Relaxed structures from a DFT study of a single Cu adatom on Cu(100) with Au in a quarter of its top layer

They can include metastable forms and reference structures, such as a clean host or a free molecule. Learned potentials proposed many of the starting structures, and made any amorphous part.

A clean slab (Au4Cu76), relaxed in r2SCAN+rVV10 with the first 32 atoms held:
80
Lattice="10.0709 0 0 0 10.0709 0 0 0 22.6" pbc="T T F"
Cu 0 0 2
Cu 2.518 0 2
Cu 5.035 0 2
Cu 7.553 0 2
Cu 0 2.518 2
Cu 2.518 2.518 2
Cu 5.035 2.518 2
Cu 7.553 2.518 2
Cu 0 5.035 2
Cu 2.518 5.035 2
Cu 5.035 5.035 2
Cu 7.553 5.035 2
Cu 0 7.553 2
Cu 2.518 7.553 2
Cu 5.035 7.553 2
Cu 7.553 7.553 2
Cu 1.259 1.259 3.78
Cu 3.776 1.259 3.78
Cu 6.294 1.259 3.78
Cu 8.812 1.259 3.78
Cu 1.259 3.776 3.78
Cu 3.776 3.776 3.78
Cu 6.294 3.776 3.78
Cu 8.812 3.776 3.78
Cu 1.259 6.294 3.78
Cu 3.776 6.294 3.78
Cu 6.294 6.294 3.78
Cu 8.812 6.294 3.78
Cu 1.259 8.812 3.78
Cu 3.776 8.812 3.78
Cu 6.294 8.812 3.78
Cu 8.812 8.812 3.78
Cu 0 0 5.565
Cu 2.518 0 5.569
Cu 5.035 0 5.565
Cu 7.553 0 5.569
Cu 0 2.518 5.569
Cu 2.518 2.518 5.562
Cu 5.035 2.518 5.569
Cu 7.553 2.518 5.562
Cu 0 5.035 5.565
Cu 2.518 5.035 5.569
Cu 5.035 5.035 5.565
Cu 7.553 5.035 5.569
Cu 0 7.553 5.569
Cu 2.518 7.553 5.562
Cu 5.035 7.553 5.569
Cu 7.553 7.553 5.562
Cu 1.266 1.266 7.352
Cu 3.77 1.266 7.352
Cu 6.301 1.266 7.352
Cu 8.805 1.266 7.352
Cu 1.266 3.77 7.352
Cu 3.77 3.77 7.352
Cu 6.301 3.77 7.352
Cu 8.805 3.77 7.352
Cu 1.266 6.301 7.352
Cu 3.77 6.301 7.352
Cu 6.301 6.301 7.352
Cu 8.805 6.301 7.352
Cu 1.266 8.805 7.352
Cu 3.77 8.805 7.352
Cu 6.301 8.805 7.352
Cu 8.805 8.805 7.352
Cu 2.518 0 9.129
Cu 7.553 0 9.129
Cu 0 2.518 9.129
Cu 2.518 2.518 9.096
Cu 5.035 2.518 9.129
Cu 7.553 2.518 9.096
Cu 2.518 5.035 9.129
Cu 7.553 5.035 9.129
Cu 0 7.553 9.129
Cu 2.518 7.553 9.096
Cu 5.035 7.553 9.129
Cu 7.553 7.553 9.096
Au 0 0 9.337
Au 5.035 0 9.337
Au 0 5.035 9.337
Au 5.035 5.035 9.337

A clean slab (Au4Cu76), relaxed in PBEsol with the first 32 atoms held:
80
Lattice="10.08 0 0 0 10.08 0 0 0 22.6203" pbc="T T F"
Cu 0 0 2.002
Cu 2.52 0 2.002
Cu 5.04 0 2.002
Cu 7.56 0 2.002
Cu 0 2.52 2.002
Cu 2.52 2.52 2.002
Cu 5.04 2.52 2.002
Cu 7.56 2.52 2.002
Cu 0 5.04 2.002
Cu 2.52 5.04 2.002
Cu 5.04 5.04 2.002
Cu 7.56 5.04 2.002
Cu 0 7.56 2.002
Cu 2.52 7.56 2.002
Cu 5.04 7.56 2.002
Cu 7.56 7.56 2.002
Cu 1.26 1.26 3.784
Cu 3.78 1.26 3.784
Cu 6.3 1.26 3.784
Cu 8.82 1.26 3.784
Cu 1.26 3.78 3.784
Cu 3.78 3.78 3.784
Cu 6.3 3.78 3.784
Cu 8.82 3.78 3.784
Cu 1.26 6.3 3.784
Cu 3.78 6.3 3.784
Cu 6.3 6.3 3.784
Cu 8.82 6.3 3.784
Cu 1.26 8.82 3.784
Cu 3.78 8.82 3.784
Cu 6.3 8.82 3.784
Cu 8.82 8.82 3.784
Cu 0 0 5.568
Cu 2.52 0 5.571
Cu 5.04 0 5.568
Cu 7.56 0 5.571
Cu 0 2.52 5.571
Cu 2.52 2.52 5.566
Cu 5.04 2.52 5.571
Cu 7.56 2.52 5.566
Cu 0 5.04 5.568
Cu 2.52 5.04 5.571
Cu 5.04 5.04 5.568
Cu 7.56 5.04 5.571
Cu 0 7.56 5.571
Cu 2.52 7.56 5.566
Cu 5.04 7.56 5.571
Cu 7.56 7.56 5.566
Cu 1.266 1.266 7.355
Cu 3.773 1.266 7.355
Cu 6.306 1.266 7.355
Cu 8.813 1.266 7.355
Cu 1.266 3.773 7.355
Cu 3.773 3.773 7.355
Cu 6.306 3.773 7.355
Cu 8.813 3.773 7.355
Cu 1.266 6.306 7.355
Cu 3.773 6.306 7.355
Cu 6.306 6.306 7.355
Cu 8.813 6.306 7.355
Cu 1.266 8.813 7.355
Cu 3.773 8.813 7.355
Cu 6.306 8.813 7.355
Cu 8.813 8.813 7.355
Cu 2.52 0 9.128
Cu 7.56 0 9.128
Cu 0 2.52 9.128
Cu 2.52 2.52 9.096
Cu 5.04 2.52 9.128
Cu 7.56 2.52 9.096
Cu 2.52 5.04 9.128
Cu 7.56 5.04 9.128
Cu 0 7.56 9.128
Cu 2.52 7.56 9.096
Cu 5.04 7.56 9.128
Cu 7.56 7.56 9.096
Au 0 0 9.325
Au 5.04 0 9.325
Au 0 5.04 9.325
Au 5.04 5.04 9.325

A clean slab (Au4Cu76), relaxed in RPBE with the first 32 atoms held:
80
Lattice="10.3891 0 0 0 10.3891 0 0 0 23.3142" pbc="T T F"
Cu 0 0 2.063
Cu 2.597 0 2.063
Cu 5.194 0 2.063
Cu 7.792 0 2.063
Cu 0 2.597 2.063
Cu 2.597 2.597 2.063
Cu 5.194 2.597 2.063
Cu 7.792 2.597 2.063
Cu 0 5.194 2.063
Cu 2.597 5.194 2.063
Cu 5.194 5.194 2.063
Cu 7.792 5.194 2.063
Cu 0 7.792 2.063
Cu 2.597 7.792 2.063
Cu 5.194 7.792 2.063
Cu 7.792 7.792 2.063
Cu 1.299 1.299 3.9
Cu 3.896 1.299 3.9
Cu 6.493 1.299 3.9
Cu 9.09 1.299 3.9
Cu 1.299 3.896 3.9
Cu 3.896 3.896 3.9
Cu 6.493 3.896 3.9
Cu 9.09 3.896 3.9
Cu 1.299 6.493 3.9
Cu 3.896 6.493 3.9
Cu 6.493 6.493 3.9
Cu 9.09 6.493 3.9
Cu 1.299 9.09 3.9
Cu 3.896 9.09 3.9
Cu 6.493 9.09 3.9
Cu 9.09 9.09 3.9
Cu 0 0 5.738
Cu 2.597 0 5.743
Cu 5.194 0 5.738
Cu 7.792 0 5.743
Cu 0 2.597 5.743
Cu 2.597 2.597 5.735
Cu 5.194 2.597 5.743
Cu 7.792 2.597 5.735
Cu 0 5.194 5.738
Cu 2.597 5.194 5.743
Cu 5.194 5.194 5.738
Cu 7.792 5.194 5.743
Cu 0 7.792 5.743
Cu 2.597 7.792 5.735
Cu 5.194 7.792 5.743
Cu 7.792 7.792 5.735
Cu 1.305 1.305 7.579
Cu 3.889 1.305 7.579
Cu 6.5 1.305 7.579
Cu 9.084 1.305 7.579
Cu 1.305 3.889 7.579
Cu 3.889 3.889 7.579
Cu 6.5 3.889 7.579
Cu 9.084 3.889 7.579
Cu 1.305 6.5 7.579
Cu 3.889 6.5 7.579
Cu 6.5 6.5 7.579
Cu 9.084 6.5 7.579
Cu 1.305 9.084 7.579
Cu 3.889 9.084 7.579
Cu 6.5 9.084 7.579
Cu 9.084 9.084 7.579
Cu 2.597 0 9.402
Cu 7.792 0 9.402
Cu 0 2.597 9.402
Cu 2.597 2.597 9.366
Cu 5.194 2.597 9.402
Cu 7.792 2.597 9.366
Cu 2.597 5.194 9.402
Cu 7.792 5.194 9.402
Cu 0 7.792 9.402
Cu 2.597 7.792 9.366
Cu 5.194 7.792 9.402
Cu 7.792 7.792 9.366
Au 0 0 9.613
Au 5.194 0 9.613
Au 0 5.194 9.613
Au 5.194 5.194 9.613
